Relaxed crystal structures

Li8In3 (R-3m), relaxed in r2SCAN:
{"group": "R-3m", "cell": {"a": 4.704, "c": 31.649}, "sites": [["Li", "6c", 0, 0, 0.0898], ["Li", "6c", 0, 0, 0.1783], ["Li", "6c", 0, 0, 0.271], ["Li", "6c", 0, 0, 0.3633], ["In", "3a", 0, 0, 0], ["In", "6c", 0, 0, 0.4537]]}
